Relaxed surfaces of Zr4N (Cmce)

Miller indices refer to the conventional cell with roughly a = 6.5 Å, b = 11.5 Å, c = 5.3 Å. A slab's termination, or an adsorbate's site, needn't be the most stable one. Unless it was free, the lattice is the bulk crystal's, which may come from another functional.

A (010) slab with CO added as an adsorbate (CN4OZr16), relaxed in r2SCAN with the first 12 atoms held:
22
Lattice="5.2594 0 0 0 6.465 0 0 0 24.5734" pbc="T T F"
Zr 1.202 0 6.34
Zr 1.427 3.233 6.34
Zr 3.945 1.616 7.357
Zr 3.945 4.849 7.357
N 0.013 0 8.146
N 2.617 3.233 8.146
Zr 1.315 1.616 9.01
Zr 1.315 4.849 9.01
Zr 4.058 0 10.078
Zr 3.831 3.233 10.078
Zr 1.428 0 11.995
Zr 1.201 3.233 11.995
Zr 4.039 1.545 13.042
Zr 3.85 4.759 13.116
N 2.647 0.008 13.88
N 0.034 3.26 13.951
Zr 1.415 1.694 14.743
Zr 1.196 5.03 14.84
Zr 3.872 0.02 15.735
Zr 4.164 3.062 15.78
C 0.809 0.155 16.27
O 0.147 1.35 16.647

A (010) slab with CO added as an adsorbate (CN4OZr16), relaxed in r2SCAN with the first 12 atoms held:
22
Lattice="5.2594 0 0 0 6.465 0 0 0 24.5734" pbc="T T F"
Zr 1.202 0 6.34
Zr 1.427 3.233 6.34
Zr 3.945 1.616 7.357
Zr 3.945 4.849 7.357
N 0.013 0 8.146
N 2.617 3.233 8.146
Zr 1.315 1.616 9.01
Zr 1.315 4.849 9.01
Zr 4.058 0 10.078
Zr 3.831 3.233 10.078
Zr 1.428 0 11.995
Zr 1.201 3.233 11.995
Zr 4.153 1.451 13.112
Zr 3.758 4.673 13.171
N 2.627 6.445 13.93
N 0.062 3.261 13.986
Zr 1.637 1.854 14.652
Zr 0.988 5.158 14.776
Zr 4.34 2.926 15.889
Zr 3.663 6.273 15.868
C 0.353 0.887 16.089
O 4.731 1.171 17.136

A (010) slab with CO added as an adsorbate (CN4OZr16), relaxed in RPBE with the first 12 atoms held:
22
Lattice="5.2918 0 0 0 6.5079 0 0 0 24.6032" pbc="T T F"
Zr 1.217 0 6.341
Zr 1.429 3.254 6.341
Zr 3.969 1.627 7.35
Zr 3.969 4.881 7.35
N 0.013 0 8.155
N 2.633 3.254 8.155
Zr 1.323 1.627 9.026
Zr 1.323 4.881 9.026
Zr 4.071 0 10.085
Zr 3.867 3.254 10.085
Zr 1.425 0 12.018
Zr 1.221 3.254 12.018
Zr 4.059 1.558 13.06
Zr 3.879 4.792 13.131
N 2.666 0.008 13.905
N 0.04 3.282 13.972
Zr 1.422 1.705 14.778
Zr 1.211 5.066 14.88
Zr 3.906 0.013 15.767
Zr 4.187 3.089 15.806
C 0.822 0.149 16.322
O 0.167 1.343 16.73

A (010) slab with CO added as an adsorbate (CN4OZr16), relaxed in RPBE with the first 12 atoms held:
22
Lattice="5.2918 0 0 0 6.5079 0 0 0 24.6032" pbc="T T F"
Zr 1.217 0 6.341
Zr 1.429 3.254 6.341
Zr 3.969 1.627 7.35
Zr 3.969 4.881 7.35
N 0.013 0 8.155
N 2.633 3.254 8.155
Zr 1.323 1.627 9.026
Zr 1.323 4.881 9.026
Zr 4.071 0 10.085
Zr 3.867 3.254 10.085
Zr 1.425 0 12.018
Zr 1.221 3.254 12.018
Zr 4.191 5.072 13.134
Zr 3.755 1.832 13.199
N 2.654 0.022 13.93
N 0.069 3.244 13.989
Zr 1.678 4.606 14.712
Zr 0.962 1.321 14.831
Zr 3.565 0.166 15.927
Zr 4.373 3.53 15.872
C 0.217 5.699 16.125
O 1.523 6.116 16.456

A (010) slab with OH added as an adsorbate (HN8OZr32), relaxed in r2SCAN with the first 20 atoms held:
42
Lattice="5.2594 6.465 0 -5.2594 6.465 0 0 0 24.5734" pbc="T T F"
Zr 1.427 3.233 6.34
Zr -4.057 6.465 6.34
Zr 1.202 6.465 6.34
Zr 1.427 9.698 6.34
Zr -1.315 1.616 7.357
Zr -1.315 4.849 7.357
Zr 3.945 4.849 7.357
Zr -1.315 8.081 7.357
N 2.617 3.233 8.146
N -5.246 6.465 8.146
N 0.013 6.465 8.146
N 2.617 9.698 8.146
Zr 1.315 1.616 9.01
Zr -3.945 4.849 9.01
Zr 1.315 4.849 9.01
Zr 1.315 8.081 9.01
Zr -1.428 3.233 10.078
Zr -1.201 6.465 10.078
Zr 4.058 6.465 10.078
Zr -1.428 9.698 10.078
Zr 1.191 3.22 11.986
Zr -3.828 6.449 11.991
Zr 1.429 6.454 11.989
Zr 1.191 9.686 11.991
Zr 3.928 8.08 13.049
Zr -1.309 4.848 13.082
Zr -1.331 8.084 13.082
Zr -1.296 11.313 13.078
N -0.023 3.227 13.917
N -2.616 6.444 13.947
N 2.644 6.446 13.92
N -0.02 9.699 13.954
Zr 1.288 1.601 14.658
Zr -3.929 4.832 14.726
Zr 1.332 4.821 14.703
Zr 1.309 8.061 14.668
Zr -1.192 3.194 15.735
Zr 3.823 6.484 15.731
Zr -1.426 6.509 15.788
Zr -1.214 9.629 15.795
O -1.561 8.081 17.29
H -2.359 8.131 17.831

A (010) slab with OH added as an adsorbate (HN8OZr32), relaxed in r2SCAN with the first 20 atoms held:
42
Lattice="5.2594 6.465 0 -5.2594 6.465 0 0 0 24.5734" pbc="T T F"
Zr 1.427 3.233 6.34
Zr -4.057 6.465 6.34
Zr 1.202 6.465 6.34
Zr 1.427 9.698 6.34
Zr -1.315 1.616 7.357
Zr -1.315 4.849 7.357
Zr 3.945 4.849 7.357
Zr -1.315 8.081 7.357
N 2.617 3.233 8.146
N -5.246 6.465 8.146
N 0.013 6.465 8.146
N 2.617 9.698 8.146
Zr 1.315 1.616 9.01
Zr -3.945 4.849 9.01
Zr 1.315 4.849 9.01
Zr 1.315 8.081 9.01
Zr -1.428 3.233 10.078
Zr -1.201 6.465 10.078
Zr 4.058 6.465 10.078
Zr -1.428 9.698 10.078
Zr 1.198 3.248 11.988
Zr -3.835 6.468 11.98
Zr 1.431 6.471 12.017
Zr 1.198 9.703 11.985
Zr -1.296 8.074 13.045
Zr -1.303 1.633 13.081
Zr 3.93 4.842 13.064
Zr -1.317 4.855 13.054
N 0.001 3.266 13.919
N -2.62 6.475 13.908
N -0.021 9.693 13.934
N 2.641 6.474 13.95
Zr -3.921 8.107 14.688
Zr 1.318 8.092 14.717
Zr 1.303 11.326 14.676
Zr 1.334 4.827 14.779
Zr -1.197 3.26 15.735
Zr -1.437 6.464 15.724
Zr 3.854 6.488 15.731
Zr -1.271 9.717 15.726
O 2.994 4.852 16.864
H 2.358 4.812 17.587

A (010) slab with CO added as an adsorbate (CN8OZr32), relaxed in r2SCAN with the first 20 atoms held:
42
Lattice="5.2594 6.465 0 -5.2594 6.465 0 0 0 24.5734" pbc="T T F"
Zr 1.427 3.233 6.34
Zr -4.057 6.465 6.34
Zr 1.202 6.465 6.34
Zr 1.427 9.698 6.34
Zr -1.315 1.616 7.357
Zr -1.315 4.849 7.357
Zr 3.945 4.849 7.357
Zr -1.315 8.081 7.357
N 2.617 3.233 8.146
N -5.246 6.465 8.146
N 0.013 6.465 8.146
N 2.617 9.698 8.146
Zr 1.315 1.616 9.01
Zr -3.945 4.849 9.01
Zr 1.315 4.849 9.01
Zr 1.315 8.081 9.01
Zr -1.428 3.233 10.078
Zr -1.201 6.465 10.078
Zr 4.058 6.465 10.078
Zr -1.428 9.698 10.078
Zr 1.183 3.306 11.984
Zr -3.831 6.52 11.985
Zr 1.427 6.526 11.982
Zr 1.19 9.758 12.001
Zr -1.273 1.622 13.036
Zr -1.401 4.837 13.141
Zr 3.876 4.841 13.064
Zr -1.244 8.077 13.069
N 0.001 3.284 13.934
N -2.612 6.517 13.9
N 2.619 6.521 13.92
N 0.005 9.778 13.938
Zr 1.368 1.706 14.7
Zr 1.241 4.955 14.684
Zr 1.384 8.21 14.696
Zr -4.045 5.042 14.857
Zr 3.911 6.521 15.696
Zr -1.213 9.697 15.726
Zr -1.091 3.12 15.796
Zr -1.498 6.548 15.78
C -4.408 6.665 16.281
O 0.155 1.381 16.652

A (010) slab with CO added as an adsorbate (CN8OZr32), relaxed in r2SCAN with the first 20 atoms held:
42
Lattice="5.2594 6.465 0 -5.2594 6.465 0 0 0 24.5734" pbc="T T F"
Zr 1.427 3.233 6.34
Zr -4.057 6.465 6.34
Zr 1.202 6.465 6.34
Zr 1.427 9.698 6.34
Zr -1.315 1.616 7.357
Zr -1.315 4.849 7.357
Zr 3.945 4.849 7.357
Zr -1.315 8.081 7.357
N 2.617 3.233 8.146
N -5.246 6.465 8.146
N 0.013 6.465 8.146
N 2.617 9.698 8.146
Zr 1.315 1.616 9.01
Zr -3.945 4.849 9.01
Zr 1.315 4.849 9.01
Zr 1.315 8.081 9.01
Zr -1.428 3.233 10.078
Zr -1.201 6.465 10.078
Zr 4.058 6.465 10.078
Zr -1.428 9.698 10.078
Zr 1.178 3.237 11.993
Zr -3.861 6.465 12.009
Zr 1.373 6.465 12.016
Zr 1.178 9.693 11.993
Zr -1.318 4.844 13.057
Zr 3.93 4.845 13.068
Zr -1.318 8.086 13.057
Zr 3.93 8.085 13.068
N 2.644 6.465 13.832
N -0.014 3.245 13.95
N -2.653 6.465 13.913
N -0.014 9.685 13.95
Zr 1.338 1.655 14.701
Zr 1.338 11.275 14.701
Zr 1.327 4.879 14.791
Zr 1.327 8.051 14.791
Zr -1.288 3.223 15.709
Zr -1.364 6.465 15.681
Zr -1.288 9.707 15.709
Zr 3.836 6.465 15.764
O 0.605 6.465 16.482
C 1.941 6.465 16.56

A (010) slab with Zr8 beyond the crystal's formula (N6Zr32), relaxed in r2SCAN:
38
Lattice="5.2594 0 0 0 12.93 0 0 0 24.5734" pbc="T T F"
Zr 1.229 0.007 7.613
Zr 1.442 3.286 7.633
Zr 1.451 9.64 7.605
Zr 1.41 6.454 7.657
Zr 3.954 1.621 8.629
Zr 3.945 4.843 8.597
Zr 3.948 8.089 8.564
Zr 3.96 11.303 8.611
N 2.625 3.246 9.438
N 2.626 9.679 9.416
N 0.023 12.926 9.403
Zr 1.329 1.613 10.293
Zr 1.3 8.094 10.33
Zr 1.335 11.312 10.27
Zr 1.296 4.818 10.373
Zr 3.847 9.681 11.324
Zr 4.058 12.909 11.334
Zr 3.868 3.231 11.352
Zr 4.011 6.476 11.356
Zr 1.412 0.017 13.25
Zr 1.249 3.221 13.218
Zr 1.392 6.467 13.221
Zr 1.202 9.718 13.239
Zr 3.959 1.603 14.243
Zr 3.963 4.88 14.201
Zr 3.93 8.084 14.28
Zr 3.924 11.316 14.304
N 2.634 6.452 15.136
N 2.633 0.019 15.157
N 5.236 9.702 15.17
Zr 1.306 8.077 15.945
Zr 1.311 1.609 16.009
Zr 1.314 4.854 15.976
Zr 1.3 11.325 15.963
Zr 3.849 3.243 16.916
Zr 3.817 6.412 16.941
Zr 3.808 0.058 16.968
Zr 4.03 9.69 16.961

A (010) slab with Zr12 beyond the crystal's formula (N8Zr44), relaxed in r2SCAN:
52
Lattice="6.465 0 0 0 10.5187 0 0 0 30.3161" pbc="T T F"
Zr 3.233 9.121 7.688
Zr 0 9.294 7.687
Zr 1.562 1.266 8.632
Zr 4.903 1.266 8.632
Zr 1.67 6.631 8.63
Zr 4.795 6.631 8.63
N 3.233 7.902 9.509
N 0 10.514 9.508
Zr 1.615 9.207 10.325
Zr 4.85 9.207 10.325
Zr 1.618 3.948 10.371
Zr 4.848 3.948 10.371
Zr 3.233 1.426 11.326
Zr 0 6.465 11.324
Zr 0 1.245 11.359
Zr 3.233 6.652 11.357
Zr 0 3.866 13.227
Zr 3.233 4.033 13.21
Zr 0 9.09 13.245
Zr 3.233 9.307 13.26
Zr 1.608 1.318 14.323
Zr 4.857 1.318 14.323
Zr 1.624 6.57 14.327
Zr 4.841 6.57 14.327
N 3.233 0 15.158
N 0 2.639 15.156
N 3.233 5.259 15.158
N 0 7.88 15.16
Zr 1.624 3.949 15.989
Zr 4.841 3.949 15.989
Zr 1.608 9.201 15.993
Zr 4.857 9.201 15.993
Zr 3.233 1.211 17.056
Zr 0 1.429 17.071
Zr 3.233 6.486 17.106
Zr 0 6.653 17.089
Zr 3.233 3.867 18.959
Zr 0 4.053 18.992
Zr 3.233 9.092 18.99
Zr 0 9.274 18.958
Zr 1.618 6.571 19.945
Zr 4.848 6.571 19.945
Zr 1.615 1.311 19.991
Zr 4.85 1.311 19.991
N 0 0.005 20.808
N 3.233 2.616 20.807
Zr 1.67 3.887 21.686
Zr 4.795 3.887 21.686
Zr 1.562 9.253 21.685
Zr 4.903 9.253 21.685
Zr 0 1.225 22.629
Zr 3.233 1.397 22.628
